Relaxed structures from a DFT study of interstitial C near the interface of SiO2 on 4H-SiC(11-20)

They can include metastable forms and reference structures, such as a clean host or a free molecule. Learned potentials proposed many of the starting structures, and made any amorphous part.

A periodic cell (C161H8O114Si212), relaxed in HSE06:
495
Lattice="10.6618 10.0772 0 -10.6618 10.0772 0 0.455 0.5969 26.1351" pbc="T T T"
C -2.557 12.187 0.543
C 8.104 12.187 0.543
C -4.247 9.516 0.621
C 6.415 9.516 0.623
Si -7.862 10.225 0.632
Si 2.799 10.225 0.632
C -7.834 12.148 0.594
C 2.826 12.149 0.596
Si 4.573 5.184 0.736
C -6.113 7.072 0.668
C 4.55 7.072 0.668
Si -4.32 7.617 0.677
Si 6.343 7.616 0.675
Si -2.546 10.283 0.731
Si 8.117 10.283 0.731
Si 4.572 15.261 0.737
Si 1.026 2.632 0.778
C 0.935 4.528 0.793
C -4.326 4.592 0.838
Si -0.739 5.349 0.804
C -0.611 7.217 0.757
C -9.584 9.51 0.76
C 1.077 9.51 0.759
Si 1.024 12.709 0.779
Si -4.33 12.799 0.784
Si 6.331 12.8 0.785
C 0.935 14.605 0.794
C -4.325 14.669 0.838
Si -0.739 15.426 0.804
C -0.612 17.294 0.755
Si 1.175 7.666 0.903
Si 1.173 17.744 0.905
Si -1.641 2.725 2.149
Si -1.641 12.802 2.149
Si 0.127 0.168 2.232
C -3.391 7.105 2.233
C 7.272 7.104 2.232
Si -1.615 7.768 2.246
C -6.988 9.612 2.203
C 3.673 9.613 2.203
C -1.647 9.655 2.241
C 9.015 9.655 2.241
Si -5.214 10.222 2.168
Si 0.126 10.245 2.232
Si 5.448 10.221 2.169
Si -6.964 12.74 2.193
Si 3.697 12.74 2.194
Si -1.615 17.845 2.245
C 0.12 2.052 2.269
C 3.685 4.547 2.252
C -1.634 4.616 2.283
Si -3.411 5.221 2.324
Si 1.912 5.158 2.299
Si -6.943 7.709 2.257
Si 3.72 7.709 2.257
C -5.2 12.109 2.269
C 0.12 12.129 2.27
C 5.461 12.109 2.269
C 3.684 14.624 2.253
C -1.634 14.693 2.284
Si 1.912 15.235 2.301
Si -3.411 15.298 2.324
C 1.985 7.028 2.384
C 1.985 17.105 2.385
C -4.305 9.614 3.731
C 6.356 9.614 3.73
C -7.868 12.133 3.746
C 2.793 12.133 3.746
C -2.529 12.163 3.729
C 8.133 12.163 3.727
Si 1.013 2.677 3.8
C -4.313 4.569 3.824
C 1.017 4.559 3.827
Si -0.75 5.211 3.816
Si 4.579 5.197 3.789
C -6.048 7.097 3.781
C -0.745 7.112 3.792
C 4.614 7.097 3.781
Si -4.282 7.73 3.773
Si 1.037 7.717 3.831
Si 6.38 7.73 3.771
C -9.634 9.607 3.77
C 1.027 9.607 3.77
Si -7.861 10.242 3.753
Si 2.8 10.242 3.753
Si -2.535 10.27 3.767
Si 8.127 10.27 3.766
Si -4.311 12.756 3.79
Si 1.012 12.754 3.801
Si 6.351 12.757 3.79
C -4.313 14.647 3.824
C 1.017 14.636 3.828
Si -0.75 15.288 3.817
Si 4.578 15.274 3.79
C -0.744 17.189 3.791
Si 1.037 17.794 3.832
Si 0.133 0.167 5.311
C 0.128 2.057 5.329
Si -1.645 2.692 5.295
C -1.643 4.579 5.337
C 3.688 4.572 5.323
Si -3.418 5.207 5.342
Si 1.915 5.202 5.344
C -3.406 7.103 5.316
C 7.256 7.103 5.314
Si -6.961 7.722 5.312
Si -1.637 7.733 5.322
Si 3.701 7.722 5.311
C -6.973 9.612 5.295
C -1.648 9.624 5.305
C 3.689 9.612 5.295
C 9.014 9.624 5.303
Si -5.198 10.243 5.288
Si 0.133 10.244 5.311
Si 5.463 10.243 5.287
C -5.199 12.135 5.321
C 0.127 12.134 5.331
C 5.462 12.135 5.319
Si -6.977 12.759 5.295
Si -1.645 12.769 5.297
Si 3.684 12.759 5.295
C 3.688 14.649 5.324
C -1.643 14.656 5.339
Si -3.418 15.284 5.342
Si 1.914 15.279 5.345
Si -1.636 17.81 5.32
C 1.924 7.097 5.353
C 1.925 17.174 5.354
C -6.074 7.101 6.844
C 4.587 7.101 6.843
Si -4.301 7.728 6.846
Si 6.361 7.728 6.843
C -4.31 9.616 6.833
C 6.352 9.616 6.831
Si -7.863 10.245 6.837
Si 2.798 10.245 6.836
Si -2.535 10.251 6.842
Si 8.127 10.251 6.839
C -7.866 12.139 6.835
C -2.536 12.144 6.841
C 2.794 12.139 6.834
C 8.125 12.144 6.837
Si 1.018 2.686 6.864
C -4.308 4.576 6.87
C 1.024 4.575 6.874
Si -0.75 5.211 6.864
Si 4.58 5.206 6.856
C -0.745 7.107 6.856
Si 1.03 7.728 6.871
C -9.64 9.616 6.85
C 1.021 9.616 6.851
Si -4.313 12.764 6.858
Si 1.017 12.763 6.865
Si 6.349 12.764 6.856
C -4.308 14.653 6.871
C 1.023 14.652 6.877
Si -0.75 15.287 6.867
Si 4.58 15.283 6.858
C -0.745 17.183 6.853
Si 1.031 17.804 6.871
C 0.126 2.067 8.404
Si -1.648 2.693 8.382
C -1.64 4.581 8.392
C 3.691 4.575 8.391
Si -3.415 5.211 8.397
Si 1.917 5.208 8.404
C -3.409 7.106 8.381
C 1.922 7.104 8.399
C 7.253 7.105 8.378
Si -6.965 7.726 8.376
Si -1.636 7.732 8.387
Si 3.696 7.726 8.374
C -6.976 9.614 8.376
C -1.648 9.621 8.38
C 3.685 9.615 8.374
C 9.015 9.62 8.375
Si -5.201 10.247 8.376
Si 5.46 10.248 8.373
Si 0.128 10.251 8.388
Si 10.791 10.251 8.387
C -5.203 12.142 8.394
C 0.126 12.144 8.407
C 5.458 12.142 8.392
Si -6.98 12.763 8.374
Si -1.649 12.769 8.387
Si 3.681 12.764 8.374
C -1.64 14.657 8.397
C 3.69 14.653 8.392
Si -3.414 15.287 8.398
Si 1.916 15.285 8.407
C 1.922 17.181 8.4
Si -1.636 17.808 8.382
Si 1.014 2.692 9.947
C -4.303 4.58 9.934
C 1.03 4.58 9.941
Si -0.744 5.214 9.92
Si 4.586 5.206 9.924
C -6.069 7.1 9.899
C -0.737 7.108 9.918
C 4.593 7.1 9.896
Si -4.295 7.731 9.913
Si 1.034 7.732 9.929
Si 6.366 7.731 9.908
C -9.648 9.624 9.926
C -4.315 9.621 9.915
C 1.013 9.624 9.926
C 6.346 9.621 9.911
Si -7.87 10.245 9.914
Si 2.79 10.245 9.912
Si -2.539 10.251 9.916
Si 8.122 10.252 9.907
C -7.874 12.138 9.902
C -2.542 12.146 9.926
C 2.786 12.138 9.9
C 8.118 12.147 9.917
Si -4.317 12.767 9.937
Si 6.343 12.768 9.933
C -4.3 14.656 9.934
C 1.028 14.657 9.947
Si -0.745 15.289 9.926
Si 4.584 15.284 9.926
C -0.737 17.184 9.911
Si 1.034 17.81 9.929
Si 1.013 12.769 9.95
C -1.628 4.586 11.449
C -3.381 7.11 11.44
C 7.281 7.11 11.433
Si -6.957 7.717 11.426
Si 3.706 7.716 11.422
C -1.655 9.628 11.45
C 3.678 9.607 11.447
C 9.006 9.63 11.439
Si 5.44 10.257 11.444
Si -6.992 12.761 11.431
Si 3.667 12.761 11.429
Si -1.612 17.819 11.439
C 0.11 2.086 11.506
Si -1.66 2.7 11.453
C 3.699 4.566 11.459
Si -3.406 5.213 11.462
Si 1.932 5.213 11.473
C 1.933 7.106 11.455
Si -1.61 7.74 11.455
C -6.983 9.607 11.451
Si -5.219 10.256 11.45
Si 0.121 10.261 11.466
Si 10.782 10.264 11.464
C -5.214 12.148 11.479
C 5.443 12.149 11.473
C 0.111 12.161 11.511
Si -1.659 12.773 11.465
C 3.694 14.643 11.461
C -1.628 14.66 11.463
Si -3.405 15.29 11.463
Si 1.928 15.291 11.481
C 1.931 17.185 11.457
C -6.013 7.042 12.897
C 4.652 7.041 12.891
Si -4.279 7.746 12.95
Si 6.383 7.749 12.941
C -7.928 12.117 12.908
C 2.735 12.115 12.907
C -4.287 4.578 13.014
C 1.083 4.629 13.043
Si -0.711 5.237 12.961
Si 4.599 5.164 13.001
C -0.705 7.118 12.995
Si 1.078 7.745 13.004
C -4.357 9.637 12.982
C 1.003 9.618 12.994
C 6.304 9.639 12.974
Si -7.897 10.237 12.983
Si -2.578 10.236 12.982
Si 2.767 10.235 12.981
Si 8.079 10.248 12.961
C -2.57 12.138 13.004
C 8.081 12.14 12.98
Si -4.328 12.77 13.035
Si 6.327 12.773 13.027
C -4.28 14.655 13.018
Si 4.594 15.242 13.003
Si -0.716 15.315 12.978
C -0.71 17.2 12.975
Si 1.073 17.827 13.004
C 0.999 19.704 12.998
Si 1.017 2.732 13.054
Si 1.02 12.803 13.06
C 1.076 14.703 13.056
Si -1.686 2.741 14.429
Si -6.806 7.688 14.394
Si 3.864 7.691 14.389
C 8.984 9.594 14.433
Si -7.092 12.679 14.428
Si 3.571 12.676 14.427
C -1.627 4.62 14.467
Si -3.379 5.309 14.489
C -3.402 7.168 14.496
C 2.081 7.214 14.526
C 7.267 7.178 14.487
Si -1.641 7.704 14.516
C -6.95 9.53 14.481
C 3.716 9.532 14.478
C -1.675 9.557 14.455
Si 0.035 10.211 14.485
Si 10.697 10.238 14.492
Si -1.671 12.818 14.458
C -1.625 14.706 14.514
Si -3.378 15.395 14.493
C 2.07 17.289 14.531
Si -1.647 17.829 14.469
C 0.06 2.055 14.579
C 3.726 4.505 14.583
Si 1.994 5.335 14.59
Si -5.219 10.228 14.57
Si 5.446 10.23 14.566
C -5.304 12.127 14.559
C 0.069 12.105 14.581
C 5.359 12.127 14.555
C 3.721 14.58 14.587
Si 1.987 15.406 14.605
H 8.488 9.953 15.342
H -2.163 9.935 15.36
H -7.781 12.169 15.629
H 2.882 12.161 15.626
O -5.904 7.275 15.727
O 4.767 7.279 15.722
O 0.96 5.071 15.815
O -0.963 6.93 15.839
O -7.604 9.484 15.789
O -4.464 9.474 15.822
O 0.561 9.468 15.839
O 3.06 9.487 15.785
O 6.205 9.478 15.818
O -5.175 12.781 15.85
O 0.946 15.133 15.838
O -0.906 17.125 15.777
O 0.565 19.575 15.845
O -4.233 5.016 15.85
Si -0.645 5.323 15.9
O 5.477 12.775 15.851
O -4.233 15.103 15.853
Si -0.642 15.52 15.911
O 0.335 2.45 15.966
Si -4.369 7.83 15.969
Si 6.301 7.835 15.962
Si 1.787 8.418 15.953
O -2.187 12.356 15.965
O 0.366 12.442 15.984
O 8.458 12.427 15.951
Si -5.671 14.364 15.983
Si 4.99 14.36 15.982
Si 1.774 18.504 15.95
Si -0.973 2.82 16.926
Si -0.94 12.702 16.976
O -1.059 4.437 17.202
O 1.644 17.711 17.341
O 4.364 4.595 17.423
O -3.731 7.503 17.428
O 6.951 7.492 17.411
O 1.661 7.642 17.351
C -1.126 14.559 17.445
O 4.36 14.674 17.421
O -0.967 2.087 18.328
O -0.975 11.914 18.359
O -1.558 14.891 18.525
Si -3.512 8.115 18.927
Si 7.167 8.092 18.915
Si 1.715 17.878 18.944
Si 1.715 7.806 18.954
O -2.069 8.857 19.004
O 8.602 8.851 18.987
Si -6.112 14.351 18.988
Si 4.541 14.361 18.987
O 5.855 9.015 19.143
O -7.376 8.055 19.217
O 3.282 8.07 19.241
O -4.819 9.043 19.161
O -6.694 12.901 19.299
O 3.96 12.913 19.302
O 0.602 8.91 19.371
O -4.55 14.375 19.362
O 6.102 14.391 19.367
O 0.615 18.993 19.357
O -6.933 10.443 19.63
O 3.784 10.455 19.625
O 1.399 6.472 19.823
O 1.39 16.548 19.816
Si -1.339 2.124 19.896
O 3.75 5.339 19.873
Si -6.269 9.023 19.866
Si 4.416 9.02 19.866
Si -1.354 12.126 19.924
O 3.74 15.423 19.872
Si -0.848 9.182 20.04
Si -0.839 19.285 20.007
O -3.489 7.067 20.148
O 7.187 7.054 20.142
O -2.896 12.505 20.142
O 7.775 12.55 20.13
O 1.71 1.973 20.277
Si -7.36 11.822 20.264
Si 3.317 11.817 20.264
O 1.721 12.014 20.278
O 9.672 10.744 20.44
O -1.015 10.694 20.555
Si -3.772 13.757 20.64
Si 6.875 13.773 20.648
O -0.485 3.207 20.729
O -0.48 13.224 20.713
Si 2.47 5.709 20.779
Si 2.453 15.776 20.774
Si 0.995 2.983 21.313
O -2.936 4.869 21.337
Si 0.997 13.028 21.306
O -2.932 14.926 21.349
O 1.76 4.4 21.383
O -0.942 8.352 21.413
O -6.097 8.639 21.423
O 4.599 8.646 21.424
O 1.747 14.456 21.358
O -0.931 18.508 21.409
Si -3.509 6.349 21.596
Si -3.485 16.414 21.589
O -4.838 13.295 21.744
O -6.934 11.859 21.817
O 3.733 11.862 21.82
O 5.825 13.302 21.756
O 3.023 6.61 22.01
O 2.996 16.674 22.014
O -5.029 6.355 22.164
O 5.662 6.362 22.174
Si -6.28 7.356 22.388
Si 4.41 7.363 22.39
Si -5.648 12.284 22.678
Si 5.014 12.285 22.686
O -2.547 17.081 22.723
O 1.012 2.323 22.799
O -2.589 7.004 22.75
Si -1.685 8.337 22.84
O 1.02 12.39 22.801
Si -1.674 18.431 22.831
O -4.753 11.002 23.016
O 5.912 11.006 23.02
O -2.665 9.575 23.155
O 7.992 9.574 23.16
O -6.284 7.873 23.915
O 4.392 7.88 23.917
Si -3.461 10.735 23.947
O -0.542 8.263 23.991
Si 7.202 10.737 23.952
O -2.575 12.095 23.963
O 8.091 12.096 23.964
O -6.118 12.99 24.041
O 4.543 12.99 24.048
O -0.534 18.351 23.985
O -0.618 3.771 24.08
O -0.617 13.843 24.075
Si 0.863 3.138 24.182
Si 0.863 13.212 24.179
O 2.229 4.02 24.365
O 2.228 14.097 24.363
O -3.065 4.55 24.469
O -3.063 14.627 24.468
Si -2.01 3.298 24.778
Si -2.011 13.373 24.775
Si 3.646 3.661 25.135
Si 3.643 13.74 25.139
Si -6.708 8.338 25.39
Si 3.957 8.34 25.39
Si -0.363 8.969 25.425
O -4.176 10.465 25.405
O 6.485 10.469 25.408
Si -0.361 19.049 25.423
Si -2.891 5.784 25.533
O -3.213 7.403 25.49
O 7.45 7.402 25.488
O -6.793 9.975 25.497
O 3.87 9.977 25.497
O -1.514 10.102 25.549
O 9.148 10.103 25.549
Si -2.889 15.86 25.533
O 0.769 2.448 25.647
O 4.323 5.085 25.554
O 0.963 9.944 25.553
O 0.77 12.525 25.647
O 4.32 15.164 25.556
O 0.964 20.024 25.554
O -1.284 5.641 25.707
O 2.471 7.737 25.722
O -1.282 15.716 25.707
O 2.468 17.813 25.724
H -4.647 12.96 25.753
H 6.015 12.961 25.754
H 1.914 5.524 26.057
H 1.914 15.601 26.059

A periodic cell (C161H8O114Si212, charge -1, net moment 1 μB), relaxed in HSE06:
495
Lattice="10.6618 10.0772 0 -10.6618 10.0772 0 0.455 0.5969 26.1351" pbc="T T T"
C -2.56 12.197 0.546
C 8.105 12.197 0.546
C -4.249 9.527 0.625
C 6.417 9.526 0.623
Si -7.861 10.233 0.632
Si 2.8 10.235 0.636
C -7.833 12.158 0.592
C 2.827 12.158 0.6
Si 4.573 5.196 0.741
C -6.112 7.08 0.67
C 4.55 7.083 0.668
C -0.612 7.227 0.745
Si -4.32 7.626 0.673
Si 6.343 7.627 0.678
Si -2.546 10.294 0.732
Si 8.118 10.292 0.734
Si 4.572 15.271 0.741
Si 1.026 2.638 0.773
C 0.934 4.534 0.793
C -4.327 4.599 0.839
Si -0.739 5.358 0.803
C -9.582 9.516 0.76
C 1.079 9.518 0.761
Si 1.024 12.716 0.779
Si -4.331 12.809 0.785
Si 6.331 12.807 0.786
C 0.934 14.612 0.798
C -4.326 14.68 0.841
Si -0.739 15.433 0.807
C -0.609 17.302 0.756
Si 1.174 7.675 0.9
Si 1.177 17.75 0.903
Si -1.64 2.731 2.15
Si -1.642 12.807 2.149
Si 0.127 0.172 2.232
C -3.39 7.11 2.23
C 7.273 7.111 2.234
Si -1.614 7.775 2.239
C -6.988 9.618 2.204
C 3.675 9.618 2.205
C -1.647 9.66 2.243
C 9.016 9.66 2.244
Si -5.212 10.226 2.172
Si 5.449 10.227 2.17
Si 0.126 10.25 2.232
Si -6.964 12.745 2.193
Si 3.698 12.746 2.195
Si -1.613 17.85 2.246
C 0.121 2.056 2.266
C -1.633 4.622 2.283
C 3.685 4.553 2.254
Si -3.41 5.227 2.323
Si 1.912 5.162 2.299
Si -6.941 7.714 2.258
Si 3.719 7.715 2.257
C -5.201 12.115 2.269
C 0.119 12.134 2.27
C 5.462 12.115 2.269
C 3.685 14.63 2.256
C -1.634 14.699 2.286
Si 1.912 15.24 2.303
Si -3.411 15.304 2.326
C 1.984 7.033 2.381
C 1.986 17.11 2.385
C -4.305 9.616 3.733
C 6.358 9.616 3.731
C -7.869 12.135 3.745
C 2.793 12.135 3.746
C -2.529 12.165 3.728
C 8.134 12.165 3.728
Si 1.013 2.678 3.798
C -4.312 4.571 3.823
C 1.017 4.56 3.826
Si -0.749 5.213 3.816
Si 4.579 5.198 3.791
C -6.047 7.099 3.782
C -0.744 7.114 3.787
C 4.614 7.098 3.78
Si -4.28 7.732 3.772
Si 1.038 7.719 3.829
Si 6.381 7.732 3.774
C -9.633 9.608 3.77
C 1.029 9.608 3.768
Si -7.861 10.243 3.754
Si 2.801 10.243 3.754
Si -2.535 10.272 3.767
Si 8.128 10.272 3.769
Si -4.311 12.758 3.79
Si 1.012 12.756 3.8
Si 6.352 12.758 3.79
C -4.312 14.649 3.825
C 1.018 14.638 3.829
Si -0.749 15.29 3.819
Si 4.579 15.276 3.792
C -0.743 17.191 3.793
Si 1.038 17.796 3.833
Si 0.133 0.165 5.313
C 0.128 2.055 5.328
Si -1.645 2.69 5.297
C -1.642 4.577 5.336
C 3.688 4.57 5.323
Si -3.418 5.205 5.343
Si 1.915 5.199 5.344
C -3.406 7.102 5.314
C 7.257 7.101 5.315
Si -6.96 7.721 5.313
Si -1.636 7.731 5.319
Si 3.702 7.72 5.312
C -6.973 9.61 5.295
C -1.647 9.622 5.302
C 3.69 9.609 5.294
C 9.015 9.622 5.305
Si -5.198 10.242 5.288
Si 0.134 10.242 5.309
Si 5.465 10.241 5.288
C -5.2 12.134 5.319
C 0.127 12.133 5.326
C 5.463 12.134 5.319
Si -6.978 12.757 5.295
Si -1.645 12.768 5.296
Si 3.685 12.757 5.295
C 3.689 14.648 5.324
C -1.642 14.655 5.34
Si -3.417 15.282 5.345
Si 1.915 15.278 5.347
Si -1.635 17.808 5.324
C 1.925 7.095 5.35
C 1.925 17.173 5.354
C -6.074 7.096 6.844
C 4.589 7.095 6.842
Si -4.301 7.723 6.846
Si 6.362 7.722 6.847
C -4.311 9.611 6.831
C 1.023 9.61 6.845
C 6.353 9.611 6.831
Si -7.864 10.24 6.838
Si -2.535 10.246 6.84
Si 2.8 10.239 6.836
Si 8.128 10.245 6.843
C -7.868 12.134 6.833
C -2.537 12.139 6.835
C 2.796 12.134 6.831
C 8.126 12.138 6.837
Si 1.017 2.68 6.864
C -4.308 4.571 6.869
C 1.024 4.569 6.873
Si -0.75 5.205 6.864
Si 4.581 5.2 6.858
C -0.744 7.101 6.852
Si 1.032 7.722 6.869
C -9.641 9.611 6.851
Si -4.313 12.759 6.857
Si 1.018 12.759 6.861
Si 6.35 12.759 6.857
C -4.307 14.648 6.871
C 1.024 14.647 6.875
Si -0.75 15.282 6.87
Si 4.58 15.278 6.859
C -0.745 17.178 6.857
Si 1.031 17.799 6.874
C 0.125 2.058 8.403
Si -1.649 2.683 8.384
C -1.641 4.571 8.39
C 3.691 4.566 8.391
Si -3.415 5.202 8.398
Si 1.917 5.199 8.405
C -3.409 7.097 8.379
C 1.923 7.094 8.396
C 7.253 7.096 8.38
Si -6.966 7.718 8.378
Si -1.635 7.723 8.385
Si 3.698 7.716 8.376
C -6.978 9.607 8.375
C -1.647 9.612 8.373
C 3.687 9.605 8.371
C 9.015 9.611 8.379
Si -5.203 10.239 8.375
Si 0.129 10.242 8.381
Si 5.462 10.238 8.375
C -5.205 12.133 8.39
C 0.126 12.135 8.394
C 5.459 12.133 8.39
Si -6.982 12.755 8.375
Si -1.649 12.761 8.381
Si 3.682 12.755 8.372
C -1.639 14.649 8.399
C 3.69 14.645 8.391
Si -3.413 15.278 8.402
Si 1.915 15.278 8.409
C 1.921 17.174 8.402
Si -1.635 17.799 8.392
Si 0.128 20.319 8.391
Si 1.012 2.679 9.949
C -4.303 4.568 9.931
C 1.029 4.566 9.94
Si -0.745 5.2 9.92
Si 4.587 5.194 9.927
C -6.07 7.09 9.899
C -0.737 7.094 9.913
C 4.595 7.087 9.896
Si -4.296 7.72 9.913
Si 1.035 7.719 9.927
Si 6.369 7.718 9.915
C -9.651 9.613 9.929
C -4.318 9.609 9.909
C 1.016 9.609 9.913
C 6.348 9.608 9.912
Si -7.874 10.234 9.915
Si -2.541 10.24 9.908
Si 2.792 10.233 9.91
Si 8.123 10.237 9.916
C -7.877 12.126 9.899
C -2.544 12.134 9.91
C 2.788 12.126 9.893
C 8.119 12.133 9.918
Si -4.319 12.756 9.934
Si 1.014 12.758 9.937
Si 6.345 12.756 9.934
C -4.3 14.645 9.936
C 1.029 14.646 9.944
Si -0.745 15.277 9.937
Si 4.583 15.273 9.928
C -0.738 17.172 9.921
Si 1.032 17.798 9.936
C -1.631 4.569 11.447
C -3.382 7.095 11.437
C 1.935 7.087 11.45
C 7.281 7.093 11.44
Si -6.96 7.703 11.43
Si -1.611 7.725 11.45
Si 3.708 7.701 11.425
C -6.988 9.593 11.449
C -1.656 9.611 11.434
C 3.681 9.591 11.443
C 9.005 9.61 11.449
Si -5.224 10.243 11.446
Si 0.121 10.245 11.448
Si 5.443 10.241 11.448
Si -6.995 12.746 11.43
Si 3.672 12.747 11.424
Si -1.66 12.759 11.449
C 0.108 2.07 11.507
Si -1.662 2.681 11.457
C 3.698 4.551 11.458
Si -3.408 5.199 11.462
Si 1.932 5.197 11.473
C -5.221 12.134 11.471
C 0.111 12.144 11.479
C 5.447 12.134 11.471
C -1.626 14.646 11.471
C 3.693 14.63 11.458
Si -3.402 15.273 11.472
Si 1.924 15.278 11.485
C 1.928 17.172 11.462
Si -1.61 17.797 11.464
Si 0.117 20.324 11.472
C -6.016 7.025 12.898
C 4.649 7.026 12.896
Si -4.282 7.731 12.949
C -7.933 12.1 12.904
C 2.742 12.098 12.892
C 1.08 4.612 13.042
Si 4.6 5.148 13.005
Si -0.713 5.22 12.959
C -0.705 7.099 12.985
Si 1.078 7.725 12.999
Si 6.385 7.725 12.954
C -4.364 9.62 12.972
C 1.007 9.592 12.964
C 6.302 9.619 12.979
Si -7.902 10.219 12.986
Si -2.584 10.219 12.965
Si 2.766 10.22 12.974
Si 8.081 10.218 12.98
C -2.581 12.114 12.962
C 8.081 12.116 12.984
Si -4.33 12.755 13.026
Si 1.023 12.785 13.02
Si 6.326 12.755 13.03
C -4.282 14.637 13.021
C 6.372 14.639 13.012
Si 4.587 15.225 13.006
Si -0.719 15.285 13.016
C -0.71 17.173 13.003
Si 1.07 17.804 13.018
C 0.994 19.684 13.004
Si 1.014 2.714 13.059
C 1.076 14.683 13.051
Si -1.689 2.725 14.43
Si -6.807 7.67 14.4
Si 3.857 7.676 14.395
C -1.679 9.534 14.427
Si 0.028 10.194 14.438
Si -7.094 12.664 14.423
Si 3.564 12.661 14.422
Si -1.669 12.78 14.412
C -1.629 4.604 14.464
Si -3.382 5.295 14.488
C 7.263 7.147 14.495
C -3.403 7.153 14.493
C 2.074 7.2 14.531
Si -1.643 7.689 14.505
C -6.955 9.512 14.481
C 3.709 9.517 14.478
C 8.984 9.552 14.455
Si 10.692 10.21 14.504
C -5.308 12.114 14.548
C 0.079 12.075 14.487
C -1.626 14.662 14.542
Si -3.369 15.357 14.513
C 2.071 17.268 14.539
Si -1.638 17.77 14.526
C 0.055 2.032 14.586
C 3.718 4.487 14.579
Si 1.991 5.32 14.591
Si -5.224 10.218 14.56
Si 5.441 10.212 14.569
C 5.355 12.111 14.556
C 3.711 14.563 14.585
Si 1.956 15.382 14.623
H -2.148 9.927 15.335
H 8.49 9.926 15.359
H -7.785 12.149 15.621
H 2.88 12.135 15.616
O -5.893 7.268 15.729
O 4.758 7.264 15.727
O -4.234 4.997 15.845
O 0.957 5.051 15.814
O -0.962 6.916 15.828
O -7.608 9.464 15.79
O -4.462 9.474 15.807
O 0.556 9.469 15.797
O 3.058 9.472 15.787
O 6.199 9.456 15.818
O -5.184 12.763 15.842
O 0.922 15.121 15.841
O -0.951 17.036 15.843
Si -0.648 5.31 15.898
O -2.149 12.205 15.87
O 0.41 12.402 15.864
O 5.47 12.761 15.851
O -4.254 15.09 15.859
O 0.563 19.546 15.854
O 0.324 2.43 15.975
Si -4.361 7.835 15.967
Si 6.298 7.809 15.964
Si 1.772 8.418 15.956
O 8.447 12.415 15.95
Si -5.683 14.345 15.983
Si 4.983 14.349 15.976
Si 1.774 18.475 15.962
Si -0.695 15.407 16.077
Si -0.987 2.808 16.928
Si -0.898 12.643 16.867
O -1.065 4.426 17.199
O 4.33 4.583 17.41
O -3.709 7.55 17.424
O 6.949 7.48 17.416
O 1.614 7.684 17.373
O 4.361 14.689 17.409
O 1.647 17.69 17.356
C -1.108 14.345 17.481
O -0.896 11.823 18.231
O -1 2.082 18.333
O -1.463 14.277 18.747
Si 7.152 8.1 18.912
Si -3.502 8.209 18.911
Si 1.623 7.941 18.973
O 8.575 8.888 18.979
O -2.115 9.025 18.993
Si -6.166 14.419 18.992
Si 4.54 14.404 18.979
Si 1.704 17.869 18.959
O 5.82 8.992 19.12
O -4.854 9.076 19.143
O -7.397 8.095 19.223
O 3.199 8.178 19.267
O 0.547 9.089 19.322
O -6.646 12.937 19.332
O 3.897 12.994 19.321
O 6.105 14.383 19.348
O -4.631 14.56 19.422
O 0.587 18.977 19.351
O -6.971 10.481 19.649
O 3.865 10.542 19.607
Si -1.344 12.509 19.68
O 3.586 5.387 19.791
Si -1.362 2.125 19.903
O 1.293 6.626 19.876
Si -6.29 9.062 19.866
Si 4.392 9.07 19.859
O 3.791 15.509 19.858
O 1.409 16.555 19.864
Si -0.893 9.499 19.992
Si -0.859 19.291 20.003
O -3.45 7.126 20.104
O -2.936 12.62 20.051
O 7.21 7.095 20.161
O 7.754 12.546 20.156
O 1.715 2.077 20.256
Si -7.362 11.873 20.275
Si 3.307 11.86 20.27
O 1.712 11.99 20.304
O 9.677 10.751 20.447
O -1.061 11.009 20.441
Si -3.801 13.828 20.613
Si 6.873 13.8 20.644
O -0.519 3.223 20.724
Si 2.375 5.804 20.764
O -0.44 13.367 20.754
Si 2.499 15.778 20.791
Si 0.969 3.053 21.302
O -2.923 4.907 21.293
Si 1.002 13.041 21.311
O 1.662 4.503 21.391
O -6.105 8.679 21.424
O -0.949 8.654 21.379
O 4.581 8.696 21.42
O 1.869 14.422 21.368
O -2.956 14.961 21.384
O -0.957 18.512 21.405
Si -3.448 6.408 21.546
Si -3.501 16.446 21.601
O -4.853 13.322 21.724
O -6.96 11.899 21.835
O 3.745 11.892 21.822
O 5.831 13.359 21.775
O 3 6.661 21.994
O 3.052 16.671 22.034
O -4.951 6.436 22.162
O 5.634 6.404 22.157
Si -6.24 7.389 22.385
Si 4.388 7.407 22.374
O -2.464 7.047 22.653
Si -5.655 12.324 22.667
Si 5.018 12.323 22.684
O 1.008 2.37 22.78
Si -1.657 8.439 22.79
O 1.034 12.402 22.815
O -2.578 17.11 22.752
Si -1.686 18.447 22.834
O -4.781 11.034 23.027
O 5.92 11.044 23.019
O -2.72 9.574 23.204
O 7.994 9.601 23.164
O -6.258 7.894 23.919
O 4.382 7.907 23.91
O -0.522 8.327 23.956
Si -3.492 10.763 23.955
Si 7.203 10.762 23.952
O -2.589 12.109 23.975
O 8.102 12.113 23.971
O -6.11 13.03 24.04
O -0.538 18.366 23.982
O -0.616 3.797 24.088
O 4.544 13.009 24.056
O -0.618 13.856 24.089
Si 0.865 3.163 24.175
Si 0.863 13.22 24.182
O 2.23 4.043 24.368
O 2.221 14.116 24.383
O -3.065 4.565 24.467
O -3.066 14.641 24.473
Si -2.006 3.317 24.782
Si -2.014 13.385 24.773
Si 3.647 3.681 25.135
Si 3.639 13.755 25.142
Si -6.702 8.348 25.388
Si 3.957 8.353 25.387
Si -0.356 8.99 25.408
O -4.192 10.498 25.423
O 6.488 10.486 25.41
Si -0.36 19.056 25.422
Si -2.894 5.795 25.534
O -3.219 7.41 25.483
O 7.45 7.414 25.492
O -6.794 9.983 25.499
O 3.873 9.989 25.503
Si -2.89 15.872 25.535
O 0.775 2.458 25.636
O 4.317 5.106 25.562
O 0.974 9.957 25.554
O -1.506 10.119 25.557
O 9.153 10.113 25.555
O 4.318 15.177 25.562
O 0.967 20.029 25.554
O -1.288 5.65 25.712
O 2.473 7.746 25.722
O 0.77 12.531 25.652
O -1.283 15.731 25.711
O 2.474 17.82 25.722
H -4.651 12.979 25.755
H 6.018 12.97 25.754
H 1.914 5.532 26.059
H 1.912 15.608 26.062
